Relaxed point defects in MgAl6O10 (Cm)

Each is one defect in a periodic cell, named by the atoms that it adds and removes. Nearby atoms may have rearranged, and its site needn't be the most stable one. Unless it was free, the lattice is the bulk crystal's, which may come from another functional.

One interstitial K atom (Al72KMg12O120), relaxed in r2SCAN with the lattice free:
205
Lattice="-9.7985 0 -0.0037 -4.8993 8.5238 -0.0018 3.4105 0 -23.022" pbc="T T T"
Mg -1.48 2.839 -23.001
Mg -6.379 5.681 -23.003
Mg -11.279 8.522 -22.907
O -2.356 1.272 -22.262
O -7.283 1.582 -22.265
O 0.312 2.857 -22.257
O -7.284 4.13 -22.263
O -2.384 4.39 -22.261
O -4.588 5.663 -22.259
O -2.384 6.939 -22.263
O -7.255 7.248 -22.264
O -9.459 8.522 -22.263
O -4.742 2.835 -22.164
O -9.641 5.685 -22.166
O -4.734 8.522 -22.165
Al -3.918 1.416 -21.199
Al 0.973 1.426 -21.198
Al -6.38 2.844 -21.2
Al -8.828 4.267 -21.191
Al -3.929 4.253 -21.189
Al -1.481 5.676 -21.198
Al -8.818 7.104 -21.201
Al -3.926 7.094 -21.2
Al -6.367 8.522 -21.192
O -8.013 2.846 -20.191
O -3.114 5.674 -20.189
O -8.002 8.522 -20.191
O -5.471 1.572 -20.055
O -3.284 2.834 -20.05
O -8.183 5.686 -20.052
O -10.37 6.949 -20.057
O -5.463 7.257 -20.051
O -3.278 8.522 -20.057
O -0.564 1.263 -20.049
O -5.472 4.099 -20.05
O -0.573 4.421 -20.048
Mg -1.469 2.84 -19.433
Mg -6.368 5.681 -19.435
Mg -11.268 8.522 -19.426
Al -4.742 2.834 -18.868
Al -9.641 5.686 -18.87
Al -4.732 8.522 -18.87
Mg -8.011 2.842 -18.277
Mg -3.112 5.679 -18.275
Mg -8.009 8.522 -18.278
O 0.889 1.259 -17.578
O -4.014 1.577 -17.578
O -6.193 2.838 -17.583
O -4.014 4.098 -17.579
O -8.913 4.422 -17.581
O -1.294 5.683 -17.581
O -8.913 6.943 -17.579
O -4.011 7.261 -17.58
O -6.19 8.522 -17.587
O -1.459 2.84 -17.439
O -6.359 5.681 -17.441
O -11.258 8.522 -17.437
Al -5.554 1.431 -16.513
Al -0.654 1.408 -16.518
Al -3.112 2.839 -16.506
Al -5.554 4.248 -16.517
Al -0.655 4.272 -16.515
Al -8.011 5.681 -16.507
Al -10.454 7.09 -16.515
Al -5.553 7.113 -16.52
Al -3.111 8.522 -16.504
O -7.149 1.335 -15.423
O -2.249 1.502 -15.425
O -4.741 2.84 -15.431
O 0.083 2.839 -15.38
O -2.249 4.175 -15.423
O -7.148 4.345 -15.425
O -9.64 5.681 -15.433
O -4.816 5.682 -15.382
O -7.148 7.018 -15.426
O -2.25 7.185 -15.421
O -9.717 8.522 -15.381
O -4.741 8.522 -15.436
Al -7.97 2.841 -14.728
Al -3.071 5.679 -14.726
Al -7.971 8.522 -14.73
Al -1.374 2.836 -14.09
Al -6.273 5.685 -14.092
Al -11.175 8.522 -14.091
Al -4.815 2.841 -13.579
Al -9.715 5.679 -13.581
Al -4.815 8.522 -13.589
O -5.745 1.422 -13.133
O -0.845 1.414 -13.132
O -3.052 2.837 -13.097
O -5.74 4.263 -13.134
O -0.841 4.257 -13.132
O -7.951 5.684 -13.098
O -10.644 7.099 -13.134
O -5.744 7.106 -13.134
O -3.054 8.522 -13.094
O -7.933 2.845 -13.005
O -3.033 5.675 -13.003
O -7.944 8.522 -13.008
Al -7.255 1.423 -11.928
Al -2.369 1.416 -11.926
Al -7.254 4.268 -11.932
Al -2.355 4.253 -11.93
Al -7.268 7.105 -11.928
Al -2.356 7.097 -11.926
O -1.691 2.832 -10.876
O -6.59 5.689 -10.878
O -11.487 8.522 -10.878
O -8.778 1.428 -10.805
O -3.906 1.42 -10.804
O -6.546 2.852 -10.832
O -3.879 4.246 -10.798
O -8.778 4.274 -10.799
O -11.445 5.668 -10.834
O -8.805 7.1 -10.806
O -3.879 7.093 -10.803
O -6.559 8.522 -10.843
Al -4.798 2.841 -10.265
Al -9.697 5.679 -10.267
Al -4.796 8.522 -10.338
Al -8.239 2.863 -9.79
Al -3.34 5.657 -9.789
Al -8.309 8.522 -9.787
Al -1.671 2.842 -9.121
Al -6.57 5.678 -9.123
Al -11.466 8.522 -9.123
O -9.683 2.858 -8.577
O -4.783 5.662 -8.575
O -2.551 1.292 -8.545
O -7.401 1.574 -8.548
O -7.412 4.144 -8.498
O -2.512 4.377 -8.496
O -12.3 6.947 -8.55
O -7.45 7.228 -8.547
O -9.713 8.522 -8.531
O -4.896 8.522 -8.513
O -4.89 2.841 -8.436
O -9.79 5.679 -8.438
Al -8.976 1.431 -7.472
Al -4.077 7.089 -7.47
Al -6.548 8.522 -7.488
Al -4.097 1.453 -7.304
Al -6.499 2.842 -7.328
Al -4.093 4.226 -7.306
Al -8.992 4.294 -7.308
Al -11.399 5.678 -7.33
Al -8.996 7.068 -7.306
O -0.854 1.486 -6.622
O -5.753 7.034 -6.624
O -12.983 8.522 -6.629
O -10.608 7.094 -6.451
O -5.709 1.426 -6.449
O -3.27 2.843 -6.44
O -5.712 4.249 -6.448
O -10.611 4.271 -6.45
O -8.169 5.678 -6.441
O -8.188 2.815 -6.331
O -3.289 5.706 -6.329
O -8.146 8.522 -6.33
Al -1.639 2.866 -5.776
Al -6.539 5.654 -5.778
Al -11.397 8.522 -5.783
K -4.901 8.522 -5.09
Al -8.147 2.867 -4.421
Al -3.247 5.654 -4.419
Al -8.196 8.522 -4.419
O -1.608 2.809 -3.955
O -6.507 5.712 -3.957
O -11.461 8.522 -3.961
O -4.086 1.431 -3.834
O -6.514 2.842 -3.832
O -4.081 4.247 -3.834
O -8.98 4.273 -3.835
O -11.413 5.678 -3.834
O -8.985 7.089 -3.836
O -8.928 1.502 -3.614
O -4.029 7.018 -3.612
O -6.629 8.522 -3.604
Al -5.689 1.448 -2.901
Al -3.295 2.845 -2.901
Al -5.697 4.226 -2.9
Al -10.596 4.294 -2.902
Al -8.195 5.675 -2.903
Al -10.588 7.072 -2.903
Al -0.821 1.439 -2.722
Al -5.72 7.082 -2.724
Al -13.036 8.522 -2.73
O -4.894 2.84 -1.901
O -9.794 5.681 -1.902
O -9.972 8.522 -1.753
O -4.893 8.522 -1.802
O -7.199 1.242 -1.678
O -2.365 1.635 -1.675
O -10.011 2.877 -1.681
O -2.352 4.1 -1.747
O -7.251 4.42 -1.748
O -5.112 5.643 -1.679
O -7.265 6.886 -1.676
O -12.098 7.278 -1.68
Mg -8.145 8.522 -1.152
Mg -8.158 2.832 -1.15
Mg -3.259 5.688 -1.148
Al -1.651 2.888 -0.503
Al -6.55 5.632 -0.504
Al -11.367 8.522 -0.507
